Relaxed crystal structures

Hf4BN2 (R-3m), relaxed in r2SCAN:
{"group": "R-3m", "cell": {"a": 3.205, "c": 64.757}, "sites": [["Hf", "6c", 0, 0, 0.0264], ["Hf", "6c", 0, 0, 0.2665], ["Hf", "6c", 0, 0, 0.1068], ["Hf", "6c", 0, 0, 0.1868], ["B", "6c", 0, 0, 0.3327], ["N", "6c", 0, 0, 0.3809], ["N", "6c", 0, 0, 0.4599]]}
